Relaxed point defects in MgAl2Si2C4 (P21/c)

Each is one defect in a periodic cell, named by the atoms that it adds and removes. Nearby atoms may have rearranged, and its site needn't be the most stable one. Unless it was free, the lattice is the bulk crystal's, which may come from another functional.

Si in place of one Mg atom (Al16C32Mg7Si17, charge +2), loosely relaxed in r2SCAN:
72
Lattice="0.0167 6.4846 -5.5582 0.0167 -6.4846 -5.5582 -10.8502 0 0.0134" pbc="T T T"
Si -0.25 1.238 -9.793
C -1.412 -0.84 -8.858
C -6.714 2.299 -8.889
Si -4.609 -0.892 -8.815
Al -8.694 -0.733 -8.788
Si -8.672 2.321 -8.797
Al -4.414 2.509 -8.756
C -1.457 2.454 -8.811
C -6.537 -0.768 -8.747
C -9.136 -2.53 -7.937
Al -6.871 -2.511 -7.922
C -4.275 0.742 -7.933
Al -2.206 0.762 -7.937
C -4.014 -2.29 -7.772
Si -2.101 -2.326 -7.803
Si -6.218 0.816 -7.847
C -9.38 0.878 -7.846
Mg -0.029 -4.018 -7.002
Mg 0.021 -0.761 -6.952
Mg -0.01 2.434 -6.91
Si -8.7 -5.654 -6.057
C -6.728 -5.565 -6.112
C -6.813 0.935 -6.117
C -1.412 4.13 -6.062
Al -4.433 -5.782 -5.956
Al -8.698 -2.505 -5.991
C -6.587 -2.502 -5.971
C -1.43 -2.352 -6.037
Si -4.632 -2.348 -6.035
Al -3.961 0.738 -5.983
C -1.701 0.738 -5.973
Si -8.725 0.879 -6.034
Al -8.627 3.916 -5.978
C -6.509 3.97 -5.975
Si -4.586 4.097 -6.027
C -1.427 -5.705 -5.8
C -4.304 -3.985 -5.156
C -9.045 5.696 -5.184
Si -6.25 -4.091 -5.115
Al -2.286 -3.94 -5.135
C -9.143 -0.748 -5.14
Al -6.841 -0.744 -5.125
Si -6.185 2.354 -5.091
C -4.267 2.482 -5.131
Al -2.17 2.515 -5.116
Si -2.102 5.618 -5.054
Al -6.893 5.691 -5.118
C -9.466 -4.244 -4.978
C -4.039 -0.946 -4.994
Si -2.124 -0.886 -5.041
C -9.409 2.335 -5.043
C -4.005 5.548 -5.013
Mg -10.799 4.058 -4.171
Mg -10.786 -2.344 -4.148
Mg -0.057 0.809 -4.143
C -1.44 -0.864 -3.253
Si -8.718 2.323 -3.286
C -6.804 2.293 -3.349
Si -4.596 -0.895 -3.237
C -6.532 -0.755 -3.185
Al -8.65 -0.729 -3.198
Al -3.95 2.494 -3.183
C -1.707 2.52 -3.144
C -9.083 -2.534 -2.381
Si -6.219 0.876 -2.353
Al -6.896 -2.485 -2.338
Si -2.08 -2.364 -2.287
C -4.258 0.726 -2.339
C -9.379 0.875 -2.253
C -3.986 -2.352 -2.236
Al -2.161 0.747 -2.236
Mg -10.767 -0.804 -1.33

Si in place of one Mg atom (Al16C32Mg7Si17, charge +1, atomic moments summing to 0.6 μB), loosely relaxed in r2SCAN:
72
Lattice="0.0167 6.4846 -5.5582 0.0167 -6.4846 -5.5582 -10.8502 0 0.0134" pbc="T T T"
Si -0.232 1.276 -9.901
C -6.715 2.298 -8.882
Si -4.609 -0.898 -8.812
C -1.468 -0.92 -8.821
Al -8.715 -0.709 -8.781
Si -8.683 2.315 -8.782
Al -4.39 2.5 -8.753
C -1.473 2.467 -8.818
C -6.537 -0.764 -8.745
Al -2.175 0.741 -7.955
C -9.124 -2.525 -7.935
Al -6.871 -2.503 -7.918
C -4.269 0.734 -7.933
C -4.052 -2.318 -7.769
Si -2.136 -2.344 -7.81
Si -6.217 0.816 -7.839
C -9.334 0.887 -7.778
Mg -0.038 -4.004 -7.012
Mg 0.009 -0.748 -6.985
Mg -0.004 2.415 -6.921
Si -8.694 -5.642 -6.057
C -6.725 -5.56 -6.11
C -6.778 0.93 -6.093
C -1.413 4.126 -6.067
Al -4.4 -5.779 -5.957
Al -8.691 -2.49 -5.989
C -6.587 -2.499 -5.962
Si -4.646 -2.353 -6.034
C -1.446 -2.354 -6.047
Al -3.951 0.738 -5.988
C -1.708 0.738 -5.971
Si -8.694 0.888 -6.02
Al -8.63 3.924 -5.972
C -6.504 3.967 -5.97
Si -4.585 4.097 -6.029
C -1.487 -5.706 -5.844
C -4.31 -3.985 -5.152
C -9.023 5.701 -5.188
Si -6.25 -4.093 -5.105
Al -2.293 -3.937 -5.142
C -9.135 -0.737 -5.128
Al -6.835 -0.746 -5.113
Si -6.173 2.354 -5.084
C -4.259 2.483 -5.133
Al -2.167 2.514 -5.117
Al -6.898 5.693 -5.118
C -9.435 -4.194 -5.003
C -4.041 -0.95 -4.996
Si -2.123 -0.89 -5.047
C -9.4 2.343 -5.033
C -4.01 5.543 -5.013
Si -2.102 5.606 -5.032
Mg -10.785 -2.347 -4.159
Mg -10.805 4.073 -4.155
Mg -0.054 0.808 -4.15
C -1.438 -0.867 -3.261
Si -8.716 2.333 -3.28
C -6.8 2.296 -3.343
Si -4.601 -0.901 -3.238
C -6.534 -0.759 -3.175
Al -8.652 -0.726 -3.19
Al -3.958 2.482 -3.188
C -1.721 2.5 -3.146
C -9.077 -2.526 -2.375
Al -6.902 -2.49 -2.331
Si -2.076 -2.371 -2.299
C -4.269 0.719 -2.345
C -9.378 0.883 -2.252
Si -6.218 0.875 -2.349
C -3.987 -2.352 -2.236
Al -2.172 0.738 -2.249
Mg -10.777 -0.797 -1.321

Si in place of one Al atom (Al31C64Mg16Si33, charge +1), relaxed in r2SCAN:
144
Lattice="-10.8502 -6.4846 0.0134 10.8502 -6.4846 -0.0134 -0.0334 -6.4846 11.1163" pbc="T T T"
C -4.287 -10.474 0.417
Al -2.187 -10.463 0.437
C -9.129 -7.201 0.402
Al -6.854 -7.215 0.43
C 1.723 -7.207 0.393
Al 3.997 -7.218 0.414
C -4.286 -3.989 0.416
Al -2.184 -3.974 0.435
C 1.45 -10.596 0.516
Si -2.129 -7.389 0.516
Si 8.724 -7.392 0.505
Si -6.206 -4.119 0.47
C 1.445 -4.125 0.499
Si 4.641 -4.122 0.461
C -4.042 -7.436 0.577
C 6.809 -7.437 0.564
Mg -0.04 -12.174 1.386
Mg 0.023 -8.934 1.376
Mg -0.039 -5.695 1.382
Mg 0.036 -2.449 1.392
C 4.05 -10.677 2.207
C 4.042 -4.192 2.207
Si 2.145 -10.638 2.278
Si -4.642 -7.367 2.321
C -1.443 -7.371 2.283
Si 6.21 -7.357 2.305
C 9.399 -7.371 2.274
Si 2.127 -4.147 2.264
Al -3.996 -10.46 2.364
C -1.72 -10.446 2.394
Al -8.666 -7.219 2.356
C -6.564 -7.231 2.377
Al 2.199 -7.213 2.353
C 4.287 -7.228 2.364
Al -3.988 -3.98 2.361
C -1.732 -3.959 2.395
C -4.293 -12.223 3.197
Al -2.194 -12.237 3.214
C -9.14 -9.007 3.182
Al -6.865 -8.993 3.211
Al 4.054 -8.994 3.191
Al -2.198 -5.751 3.211
C -4.292 -5.741 3.193
Si -6.207 -5.611 3.248
Si 4.638 -5.603 3.236
C 1.441 -12.081 3.276
C 1.756 -9.004 3.253
Si -2.139 -8.823 3.297
C 6.773 -8.781 3.343
Si 8.707 -8.822 3.285
C 1.438 -5.607 3.276
C -4.053 -8.778 3.356
Mg 0.029 -13.763 4.172
Mg -0.068 -10.526 4.164
Mg 0.002 -7.265 4.164
Mg -0.049 -4.04 4.165
Si 2.141 -12.061 5.022
C 4.045 -12.024 4.98
C 9.388 -8.843 5.049
Si 2.132 -5.599 5.026
C 4.04 -5.541 4.984
Al -4.001 -12.231 5.143
Al -8.678 -8.996 5.137
Si 2.199 -8.971 5.097
Si 6.204 -8.855 5.092
Si -4.653 -8.848 5.101
C -1.455 -8.843 5.062
Al -4.002 -5.754 5.139
C -1.729 -12.245 5.176
C -6.578 -8.982 5.159
C 4.219 -9.003 5.155
C -1.734 -5.765 5.171
C 1.702 -13.667 5.944
C 1.747 -7.295 5.901
Al 3.986 -13.704 5.977
Si -6.226 -10.606 6.031
Si 4.627 -10.622 6.025
C -4.306 -10.473 5.974
Al -2.207 -10.456 5.997
C 1.52 -10.518 6.004
C 6.538 -10.472 5.959
Al 8.646 -10.46 5.976
Al 4.041 -7.219 5.982
C -4.082 -13.919 6.132
Si -2.15 -13.875 6.072
C -9.416 -10.642 6.068
C -4.062 -7.436 6.135
Si -2.148 -7.391 6.075
Mg 0.014 -15.423 6.959
Mg -0.061 -12.18 6.951
Mg 0.015 -8.926 6.951
Mg -0.084 -5.67 6.963
C -1.472 -13.855 7.836
C -6.821 -10.677 7.777
C 4.036 -10.676 7.769
Si -8.735 -10.637 7.835
Si 2.132 -10.609 7.83
C -1.461 -7.365 7.839
Si -4.658 -13.845 7.889
Al 2.17 -13.699 7.9
C 4.27 -13.716 7.923
Al -4.015 -10.459 7.922
Al 6.838 -10.463 7.912
C -1.731 -10.447 7.948
C 9.103 -10.449 7.932
Si -4.658 -7.364 7.881
Al 2.181 -7.232 7.9
C 4.269 -7.228 7.928
C 1.696 -15.493 8.721
C 6.538 -12.225 8.744
C 1.701 -9.002 8.726
Al 3.971 -15.478 8.753
C -4.31 -12.222 8.756
Al -2.209 -12.235 8.773
Al 8.634 -12.238 8.764
C -9.426 -12.09 8.842
Si -6.232 -12.086 8.812
C 1.42 -12.076 8.817
Si 4.619 -12.094 8.799
Al 3.991 -8.991 8.763
C -4.073 -15.263 8.915
Si -2.157 -15.308 8.855
C -4.065 -8.777 8.913
Si -2.15 -8.821 8.854
Mg -0.07 -17.004 9.725
Mg 0.008 -13.762 9.728
Mg -0.063 -10.517 9.725
Mg 0.016 -7.275 9.732
C 4.016 -12.017 10.542
C -1.474 -15.329 10.62
Si 6.185 -15.333 10.645
Si -8.744 -12.062 10.62
Si 2.103 -12.057 10.598
C -6.833 -12.015 10.556
C -1.469 -8.842 10.619
Al 2.162 -15.475 10.681
C 4.263 -15.464 10.701
Si -4.668 -15.333 10.664
Al -4.016 -12.235 10.704
C -1.747 -12.248 10.729
Al 6.832 -12.236 10.691
C 9.103 -12.25 10.718
Al 2.162 -8.991 10.681
C 4.262 -8.98 10.708

Al in place of one Si atom (Al33C64Mg16Si31, charge -1), relaxed in r2SCAN:
144
Lattice="-10.8502 -6.4846 0.0134 10.8502 -6.4846 -0.0134 -0.0334 -6.4846 11.1163" pbc="T T T"
C -4.279 -10.477 0.414
Al -2.175 -10.462 0.435
C -9.112 -7.208 0.387
Al -6.863 -7.219 0.424
C 1.731 -7.205 0.388
Al 3.995 -7.218 0.418
C -4.281 -3.989 0.415
Al -2.178 -3.978 0.438
C 1.448 -10.601 0.48
Si -2.125 -7.39 0.524
Si 8.729 -7.395 0.505
Si -6.201 -4.12 0.471
C 1.449 -4.128 0.506
Si 4.651 -4.123 0.46
C -4.038 -7.439 0.572
C 6.812 -7.437 0.562
Mg -0.025 -12.18 1.386
Mg 0.042 -8.932 1.401
Mg -0.058 -5.683 1.417
Mg 0.044 -2.457 1.405
C 4.036 -10.675 2.197
Si 2.112 -10.649 2.249
C 4.055 -4.192 2.205
Si -4.634 -7.369 2.316
C -1.449 -7.363 2.289
Si 6.214 -7.371 2.31
C 9.409 -7.377 2.267
Al -8.675 -7.208 2.348
Al 2.185 -7.216 2.345
Si 2.137 -4.151 2.267
Al -3.978 -10.463 2.364
C -1.728 -10.446 2.392
C -6.561 -7.233 2.369
C 4.294 -7.234 2.365
Al -3.962 -3.981 2.364
C -1.728 -3.973 2.401
C -4.285 -12.228 3.194
Al -2.179 -12.241 3.217
C 1.396 -12.088 3.199
C -9.121 -9.009 3.176
Al -6.871 -8.991 3.211
C 1.728 -9.009 3.162
Al 3.961 -8.996 3.195
C -4.283 -5.745 3.178
Si -6.219 -5.606 3.215
Si 4.644 -5.608 3.236
Si -2.131 -8.82 3.299
C 6.808 -8.782 3.342
Si 8.725 -8.825 3.289
Al -2.215 -5.762 3.288
C 1.456 -5.601 3.277
C -4.05 -8.779 3.354
Mg 0.057 -13.754 4.182
Mg -0.033 -10.533 4.178
Mg 0.029 -7.256 4.188
Mg -0.056 -4.077 4.192
C 4.222 -12.058 5.006
Al 2.149 -12.045 5.035
Si 2.134 -5.58 5.045
C 4.051 -5.538 4.984
Al -3.999 -12.236 5.143
Al -8.682 -9.018 5.14
Al 2.159 -8.995 5.134
C 4.283 -8.98 5.139
C 9.398 -8.857 5.051
Si -4.641 -8.842 5.104
C -1.459 -8.835 5.059
Si 6.211 -8.85 5.087
Al -4.426 -5.767 5.146
C -1.718 -12.252 5.173
C -6.562 -8.985 5.156
C -1.568 -5.765 5.174
C 1.736 -7.202 5.947
C 1.705 -13.766 5.984
Al 3.896 -13.731 5.988
Si -6.215 -10.606 6.029
Si 4.619 -10.574 6.038
C -4.294 -10.471 5.975
Al -2.191 -10.456 5.993
C 6.561 -10.465 5.97
Al 8.639 -10.518 5.956
Si -2.139 -7.34 6.048
Al 3.967 -7.223 5.976
C -4.052 -13.92 6.134
Si -2.136 -13.884 6.073
C -9.403 -10.625 6.073
C 1.383 -10.54 6.099
C -4.039 -7.419 6.127
Mg 0.037 -15.418 6.933
Mg -0.026 -12.181 6.925
Mg 0.014 -8.924 6.945
Mg -0.038 -5.696 6.93
C -1.455 -13.854 7.84
C -6.813 -10.677 7.776
C 4.014 -10.673 7.77
Si -8.729 -10.635 7.835
Si 2.092 -10.612 7.82
C -1.46 -7.366 7.837
Si -4.653 -13.851 7.88
Al 2.153 -13.717 7.917
C 4.273 -13.716 7.925
Al -3.995 -10.461 7.923
Al 6.872 -10.462 7.91
C 9.109 -10.45 7.936
Si -4.656 -7.361 7.872
Al 2.173 -7.216 7.906
C 4.278 -7.234 7.923
C -1.748 -10.445 7.956
C 1.708 -15.504 8.74
C 6.541 -12.222 8.739
C 1.707 -8.995 8.748
Al 3.97 -15.478 8.756
C -4.305 -12.225 8.753
Al -2.199 -12.237 8.768
Al 8.656 -12.239 8.759
C -9.42 -12.086 8.846
Si -6.224 -12.092 8.808
C 1.42 -12.082 8.842
Si 4.617 -12.089 8.795
Al 3.96 -8.992 8.762
Si -2.151 -8.816 8.849
C -4.061 -15.263 8.913
Si -2.144 -15.307 8.851
C -4.067 -8.774 8.91
Mg -0.05 -16.997 9.72
Mg 0.013 -13.756 9.739
Mg -0.061 -10.518 9.726
Mg 0.028 -7.286 9.724
C 4.021 -12.017 10.543
C -1.467 -15.325 10.62
Si 6.189 -15.332 10.644
Si -8.743 -12.059 10.609
Si 2.103 -12.062 10.604
C -6.826 -12.016 10.553
C -1.467 -8.847 10.619
Al 2.164 -15.479 10.682
C 4.269 -15.464 10.703
Si -4.66 -15.336 10.657
C -1.747 -12.25 10.73
C 9.105 -12.253 10.72
Al -4.008 -12.237 10.699
Al 6.842 -12.238 10.684
Al 2.164 -8.995 10.69
C 4.271 -8.982 10.705
